Relaxed structures: Fm-3m SrO(100) on R-3m CdCN2(01-12)

4 cells of SrO(100) on 3 of CdCN2(01-12), with [001] along [01-1-1]; the film is strained by +2.9% and +2.4% in the plane and −1.1% along its normal. The learned potential PET-MAD placed the film on the substrate, for up to three pairs of terminations. DFT then relaxed up to 6 Å on each side of the interface, with the rest of the substrate held and the rest of the film rigid, and the same atoms of each slab alone.

The interface (21 C, 21 Cd, 42 N, 28 O and 28 Sr atoms), relaxed in r2SCAN+rVV10:
140
Lattice="0 5.2726 0 -10.5986 0 0 0 0 50.4" pbc="T T F"
N -8.829 1.879 7.514
N -5.296 1.879 7.514
N -1.763 1.879 7.514
C -8.829 0.704 7.826
C -5.296 0.704 7.826
C -1.764 0.704 7.826
Cd -10.595 3.27 7.913
Cd -7.062 3.27 7.913
Cd -3.53 3.27 7.913
N -8.83 4.783 8.164
N -5.297 4.783 8.164
N -1.764 4.783 8.164
N -7.067 3.132 10.265
N -3.534 3.132 10.265
N -0.001 3.132 10.265
Cd -8.833 4.621 10.602
Cd -5.3 4.621 10.602
Cd -1.768 4.621 10.602
C -7.066 1.978 10.673
C -3.533 1.978 10.673
C 0 1.978 10.673
N -7.065 0.822 11.08
N -3.532 0.822 11.08
N 0.001 0.822 11.08
N -8.832 4.309 12.963
N -5.299 4.309 12.963
N -1.766 4.309 12.963
Cd -7.066 0.538 13.439
Cd -3.533 0.538 13.439
Cd 0 0.538 13.439
C -8.832 3.175 13.439
C -5.299 3.175 13.439
C -1.766 3.175 13.439
N -8.832 2.04 13.915
N -5.299 2.04 13.915
N -1.766 2.04 13.915
N -7.066 0.22 15.784
N -3.533 0.22 15.784
N 0 0.22 15.784
Cd -8.832 1.722 16.26
Cd -5.299 1.722 16.26
Cd -1.766 1.722 16.26
C -7.066 4.358 16.26
C -3.533 4.358 16.26
C 0 4.358 16.26
N -7.066 3.224 16.736
N -3.533 3.224 16.736
N 0 3.224 16.736
N -8.832 1.403 18.606
N -5.299 1.403 18.606
N -1.766 1.403 18.606
C -8.832 0.269 19.081
C -5.299 0.269 19.081
C -1.766 0.269 19.081
Cd -7.066 2.905 19.081
Cd -3.533 2.905 19.081
Cd 0 2.905 19.081
N -8.832 4.407 19.557
N -5.299 4.407 19.557
N -1.766 4.407 19.557
N -7.043 2.642 21.437
N -0.023 2.642 21.438
N -3.533 2.569 21.467
C -7.032 1.477 21.815
C -0.034 1.476 21.816
Cd -8.832 4.119 21.823
C -3.533 1.44 21.971
Cd -5.231 4.093 21.955
Cd -1.835 4.093 21.956
N -7.025 0.311 22.195
N -0.041 0.311 22.196
N -3.533 0.328 22.479
N -8.832 3.966 24.193
N -5.324 3.837 24.4
N -1.742 3.836 24.401
Cd -10.582 0.126 24.47
Cd -7.082 0.126 24.467
C -8.832 2.765 24.504
C -5.384 2.655 24.76
C -1.683 2.654 24.762
N -8.832 1.605 24.851
Cd -3.534 0.064 25.119
N -5.399 1.488 25.121
N -1.667 1.487 25.122
O -3.536 0.102 27.411
Sr -6.232 0.229 27.648
Sr -0.844 0.228 27.648
Sr -8.838 2.848 27.583
Sr -3.54 2.81 27.56
O -8.836 0.169 27.702
O -6.206 2.943 27.766
O -0.865 2.945 27.766
Sr -8.837 0.211 30.143
O -6.142 0.234 30.124
Sr -3.537 0.197 30.121
O -0.934 0.234 30.124
O -8.837 2.835 30.139
O -3.538 2.823 30.064
Sr -6.198 2.857 30.147
Sr -0.877 2.856 30.146
O -8.837 0.215 32.676
Sr -6.187 0.215 32.676
O -3.538 0.215 32.676
Sr -0.888 0.215 32.676
Sr -8.837 2.851 32.676
O -6.187 2.851 32.676
Sr -3.538 2.851 32.676
O -0.888 2.851 32.676
Sr -8.837 0.215 35.221
O -6.187 0.215 35.221
Sr -3.538 0.215 35.221
O -0.888 0.215 35.221
O -8.837 2.851 35.221
Sr -6.187 2.851 35.221
O -3.538 2.851 35.221
Sr -0.888 2.851 35.221
O -8.837 0.215 37.767
Sr -6.187 0.215 37.767
O -3.538 0.215 37.767
Sr -0.888 0.215 37.767
Sr -8.837 2.851 37.767
O -6.187 2.851 37.767
Sr -3.538 2.851 37.767
O -0.888 2.851 37.767
Sr -8.835 0.217 40.314
O -6.192 0.211 40.319
Sr -3.535 0.217 40.314
O -0.893 0.211 40.319
O -8.842 2.848 40.319
O -3.542 2.848 40.319
Sr -6.185 2.853 40.314
Sr -0.885 2.853 40.314
O -8.839 0.204 42.766
Sr -6.189 0.213 42.822
O -3.539 0.204 42.766
Sr -0.89 0.213 42.822
Sr -8.839 2.849 42.822
O -6.189 2.841 42.766
Sr -3.539 2.849 42.822
O -0.89 2.841 42.766

The strained slab of Fm-3m SrO(100) alone (28 O and 28 Sr atoms), relaxed in r2SCAN+rVV10:
56
Lattice="0 5.2726 0 -10.5986 0 0 0 0 28.8" pbc="T T F"
Sr -6.188 0.242 6.81
Sr -0.888 0.242 6.81
Sr -8.837 2.879 6.81
Sr -3.538 2.879 6.81
O -8.837 0.238 6.861
O -3.538 0.238 6.861
O -6.187 2.874 6.861
O -0.888 2.874 6.861
Sr -8.837 0.243 9.316
O -6.188 0.241 9.291
Sr -3.538 0.243 9.316
O -0.888 0.241 9.291
O -8.837 2.878 9.291
Sr -6.187 2.879 9.316
O -3.538 2.878 9.291
Sr -0.888 2.879 9.316
O -8.836 0.243 11.855
Sr -6.187 0.243 11.855
O -3.537 0.243 11.855
Sr -0.887 0.243 11.855
Sr -8.836 2.879 11.855
O -6.187 2.879 11.855
Sr -3.537 2.879 11.855
O -0.887 2.879 11.855
Sr -8.836 0.243 14.4
O -6.187 0.243 14.4
Sr -3.537 0.243 14.4
O -0.887 0.243 14.4
O -8.836 2.879 14.4
Sr -6.187 2.879 14.4
O -3.537 2.879 14.4
Sr -0.887 2.879 14.4
O -8.836 0.243 16.945
Sr -6.187 0.243 16.945
O -3.537 0.243 16.945
Sr -0.887 0.243 16.945
Sr -8.836 2.879 16.945
O -6.187 2.879 16.945
Sr -3.537 2.879 16.945
O -0.887 2.879 16.945
Sr -8.834 0.245 19.493
O -6.191 0.24 19.498
Sr -3.535 0.245 19.493
O -0.892 0.24 19.498
O -8.841 2.876 19.498
Sr -6.184 2.881 19.493
O -3.542 2.876 19.498
Sr -0.885 2.881 19.493
O -8.838 0.233 21.945
O -3.539 0.233 21.945
O -6.189 2.869 21.945
O -0.889 2.869 21.945
Sr -6.189 0.241 22.001
Sr -0.889 0.241 22.001
Sr -8.838 2.877 22.001
Sr -3.539 2.877 22.001
